Relaxed structures: Immm Nb3B4(001) on Pm-3m CsPbCl3(110)

9 cells of Nb3B4(001) on 2 of CsPbCl3(110), with [310] along [1-11]; the film is strained by −1.5% and −2.5% in the plane and +1.1% along its normal. The learned potential PET-MAD placed the film on the substrate, for up to three pairs of terminations. DFT then relaxed up to 6 Å on each side of the interface, with the rest of the substrate held and the rest of the film rigid, and the same atoms of each slab alone.

The interface (72 B, 30 Cl, 10 Cs, 54 Nb and 10 Pb atoms), relaxed in r2SCAN+rVV10:
176
Lattice="5.6251 7.9551 0 -5.6251 7.9551 0 0 0 46.08" pbc="T T F"
Cl -2.82 6.743 6.526
Cl 2.805 6.743 6.526
Pb -2.821 4.307 7.619
Pb 2.804 4.307 7.619
Cs -0.005 0.031 8.126
Cl -0.002 4.157 8.052
Cs -0.005 7.986 8.126
Cl -0.002 12.113 8.052
Cl -2.82 9.808 9.538
Cl 2.805 9.808 9.538
Cl -2.81 5.548 10.003
Cl 2.815 5.548 10.003
Cl 0 0 11.681
Cs 0 3.978 11.681
Pb -2.813 7.955 11.681
Cl 0 7.955 11.681
Pb 2.813 7.955 11.681
Cs 0 11.933 11.681
Cl -2.813 5.966 13.669
Cl 2.813 5.966 13.669
Cl -2.813 9.944 13.669
Cl 2.813 9.944 13.669
Cs 0 0 15.658
Pb -2.813 3.978 15.658
Cl 0 3.978 15.658
Pb 2.813 3.978 15.658
Cs 0 7.955 15.658
Cl 0 11.933 15.658
Cl -2.813 5.966 17.647
Cl 2.813 5.966 17.647
Cl -2.813 9.944 17.647
Cl 2.813 9.944 17.647
Cl 0 0 19.636
Cs 0 3.978 19.636
Pb -2.813 7.955 19.636
Cl 0 7.955 19.636
Pb 2.813 7.955 19.636
Cs 0 11.933 19.636
Cl -2.822 5.639 21.258
Cl 2.778 5.588 21.263
Cl 2.951 9.385 22.159
Cl -2.877 9.234 22.407
Cs 0.045 7.267 22.79
Cs -0.142 15.058 22.845
Cl -0.016 5.046 25.206
Cl 0.484 9.496 25.192
Cl -1.681 12.394 25.201
Cl 1.477 13.382 25.228
Pb -3.011 8.966 25.32
Pb 3.947 9.747 25.33
Nb -1.333 4.064 27.242
Nb -3.284 6.677 27.248
Nb -0.726 8.538 27.219
Nb 1.726 10.217 27.244
Nb -2.589 11.189 27.25
Nb -0.127 12.909 27.194
Nb 0.512 1.4 27.283
Nb 1.107 5.805 27.282
Nb 3.613 7.58 27.31
B 0.839 3.595 28.067
B 3.297 5.409 28.114
B -1.088 6.312 28.056
B 1.442 8.018 28.063
B -2.922 8.92 28.078
B 3.936 9.809 28.075
B -0.444 10.715 28.078
B 2.084 12.415 28.086
B 0.182 15.108 28.055
B 0.181 7.163 28.946
B -1.685 9.808 28.947
B -0.435 2.739 28.959
B 2.06 4.504 28.977
B -2.302 5.382 28.959
B -4.181 8.031 28.962
B 2.687 8.922 28.952
B 0.818 11.577 28.956
B -1.05 14.218 28.97
Nb -0.123 4.951 29.888
Nb 2.378 6.717 29.922
Nb -1.996 7.598 29.913
Nb 4.88 8.475 29.895
Nb 0.499 9.37 29.891
Nb -3.874 10.248 29.909
Nb 3.006 11.13 29.92
Nb -1.373 12.017 29.906
Nb 1.133 13.779 29.898
B -0.435 2.737 30.825
B 2.066 4.501 30.83
B -2.309 5.389 30.824
B 0.189 7.159 30.824
B -4.184 8.036 30.828
B 2.688 8.926 30.827
B -1.684 9.804 30.825
B 0.815 11.575 30.825
B -1.056 14.224 30.829
B 0.812 3.622 31.78
B 3.317 5.386 31.78
B -1.057 6.27 31.775
B 1.438 8.044 31.78
B -2.935 8.924 31.777
B 3.944 9.802 31.778
B -0.434 10.689 31.778
B 2.066 12.46 31.774
B 0.193 15.109 31.78
Nb 0.503 1.41 32.547
Nb -1.372 4.061 32.547
Nb 1.128 5.829 32.547
Nb -3.247 6.713 32.547
Nb 3.628 7.597 32.547
Nb -0.747 8.481 32.547
Nb 1.753 10.249 32.547
Nb -2.622 11.133 32.547
Nb -0.122 12.9 32.547
Nb 0.816 3.62 34.393
Nb 3.316 5.388 34.393
Nb -1.06 6.272 34.393
Nb 1.441 8.04 34.393
Nb -2.935 8.923 34.393
Nb 3.941 9.807 34.393
Nb -0.435 10.691 34.393
Nb 2.066 12.459 34.393
Nb 0.191 15.111 34.393
B 0.502 1.41 35.139
B -1.373 4.062 35.139
B 1.127 5.83 35.139
B -3.248 6.714 35.139
B 3.627 7.598 35.139
B -0.748 8.481 35.139
B 1.752 10.249 35.139
B -2.623 11.133 35.139
B -0.123 12.901 35.139
B -0.123 4.945 36.093
B 2.377 6.713 36.093
B -1.998 7.597 36.093
B 4.877 8.48 36.093
B 0.502 9.365 36.093
B -3.873 10.248 36.093
B 3.002 11.132 36.093
B -1.373 12.016 36.093
B 1.127 13.784 36.093
Nb -0.434 2.735 37.001
Nb 2.066 4.503 37.001
Nb -2.309 5.386 37.001
Nb 0.191 7.154 37.001
Nb -4.184 8.038 37.001
Nb 2.691 8.922 37.001
Nb -1.684 9.806 37.001
Nb 0.816 11.574 37.001
Nb -1.059 14.225 37.001
B -0.122 4.944 37.917
B 2.378 6.711 37.917
B -1.997 7.595 37.917
B 4.878 8.479 37.917
B 0.503 9.363 37.917
B -3.872 10.247 37.917
B 3.003 11.131 37.917
B -1.372 12.015 37.917
B 1.128 13.783 37.917
B 0.502 1.407 38.853
B -1.373 4.059 38.853
B 1.127 5.827 38.853
B -3.248 6.711 38.853
B 3.627 7.595 38.853
B -0.748 8.479 38.853
B 1.752 10.247 38.853
B -2.623 11.13 38.853
B -0.123 12.898 38.853
Nb 0.815 3.619 39.584
Nb 3.315 5.387 39.584
Nb -1.06 6.271 39.584
Nb 1.44 8.038 39.584
Nb -2.935 8.922 39.584
Nb 3.94 9.806 39.584
Nb -0.435 10.69 39.584
Nb 2.065 12.458 39.584
Nb 0.19 15.11 39.584

The strained slab of Immm Nb3B4(001) alone (72 B and 54 Nb atoms), relaxed in r2SCAN+rVV10:
126
Lattice="5.6251 7.9551 0 -5.6251 7.9551 0 0 0 25.6" pbc="T T F"
Nb 0.495 1.414 6.627
Nb -1.38 4.066 6.627
Nb 1.12 5.834 6.627
Nb -3.255 6.718 6.627
Nb 3.62 7.602 6.627
Nb -0.755 8.486 6.627
Nb 1.745 10.253 6.627
Nb -2.63 11.137 6.627
Nb -0.13 12.905 6.627
B 0.808 3.624 7.381
B 3.308 5.392 7.381
B -1.067 6.276 7.381
B 1.433 8.044 7.381
B -2.942 8.928 7.381
B 3.933 9.811 7.381
B -0.442 10.695 7.381
B 2.058 12.463 7.381
B 0.183 15.115 7.381
B -0.442 2.74 8.276
B 2.058 4.508 8.276
B -2.317 5.392 8.276
B 0.183 7.16 8.276
B -4.192 8.044 8.276
B 2.683 8.928 8.276
B -1.692 9.811 8.276
B 0.808 11.579 8.276
B -1.067 14.231 8.276
Nb -0.13 4.95 9.232
Nb 2.37 6.718 9.232
Nb -2.005 7.602 9.232
Nb 4.87 8.486 9.232
Nb 0.495 9.369 9.232
Nb -3.88 10.253 9.232
Nb 2.995 11.137 9.232
Nb -1.38 12.021 9.232
Nb 1.12 13.789 9.232
B -0.442 2.74 10.154
B 2.058 4.508 10.154
B -2.317 5.392 10.154
B 0.183 7.16 10.154
B -4.192 8.044 10.154
B 2.683 8.928 10.154
B -1.692 9.811 10.154
B 0.808 11.579 10.154
B -1.067 14.231 10.154
B 0.808 3.624 11.101
B 3.308 5.392 11.101
B -1.067 6.276 11.101
B 1.433 8.044 11.101
B -2.942 8.928 11.101
B 3.933 9.811 11.101
B -0.442 10.695 11.101
B 2.058 12.463 11.101
B 0.183 15.115 11.101
Nb 0.495 1.414 11.877
Nb -1.38 4.066 11.877
Nb 1.12 5.834 11.877
Nb -3.255 6.718 11.877
Nb 3.62 7.602 11.877
Nb -0.755 8.486 11.877
Nb 1.745 10.253 11.877
Nb -2.63 11.137 11.877
Nb -0.13 12.905 11.877
Nb 0.807 3.625 13.722
Nb 3.308 5.392 13.722
Nb -1.068 6.276 13.722
Nb 1.433 8.044 13.722
Nb -2.943 8.928 13.722
Nb 3.933 9.812 13.722
Nb -0.443 10.696 13.722
Nb 2.058 12.464 13.722
Nb 0.183 15.115 13.722
B 0.494 1.415 14.469
B -1.381 4.066 14.469
B 1.119 5.834 14.469
B -3.256 6.718 14.469
B 3.619 7.602 14.469
B -0.756 8.486 14.469
B 1.744 10.254 14.469
B -2.631 11.138 14.469
B -0.131 12.906 14.469
B -0.131 4.95 15.422
B 2.369 6.717 15.422
B -2.006 7.601 15.422
B 4.869 8.485 15.422
B 0.494 9.369 15.422
B -3.881 10.253 15.422
B 2.994 11.137 15.422
B -1.381 12.021 15.422
B 1.119 13.789 15.422
Nb -0.442 2.739 16.331
Nb 2.058 4.507 16.331
Nb -2.317 5.391 16.331
Nb 0.183 7.159 16.331
Nb -4.192 8.043 16.331
Nb 2.683 8.927 16.331
Nb -1.692 9.81 16.331
Nb 0.808 11.578 16.331
Nb -1.067 14.23 16.331
B -0.13 4.948 17.247
B 2.37 6.716 17.247
B -2.005 7.6 17.247
B 4.87 8.484 17.247
B 0.495 9.368 17.247
B -3.88 10.252 17.247
B 2.995 11.136 17.247
B -1.38 12.019 17.247
B 1.12 13.787 17.247
B 0.494 1.412 18.182
B -1.381 4.064 18.182
B 1.119 5.832 18.182
B -3.256 6.715 18.182
B 3.619 7.599 18.182
B -0.756 8.483 18.182
B 1.744 10.251 18.182
B -2.631 11.135 18.182
B -0.131 12.903 18.182
Nb 0.807 3.623 18.913
Nb 3.307 5.391 18.913
Nb -1.068 6.275 18.913
Nb 1.432 8.043 18.913
Nb -2.943 8.927 18.913
Nb 3.932 9.811 18.913
Nb -0.443 10.695 18.913
Nb 2.057 12.463 18.913
Nb 0.182 15.114 18.913
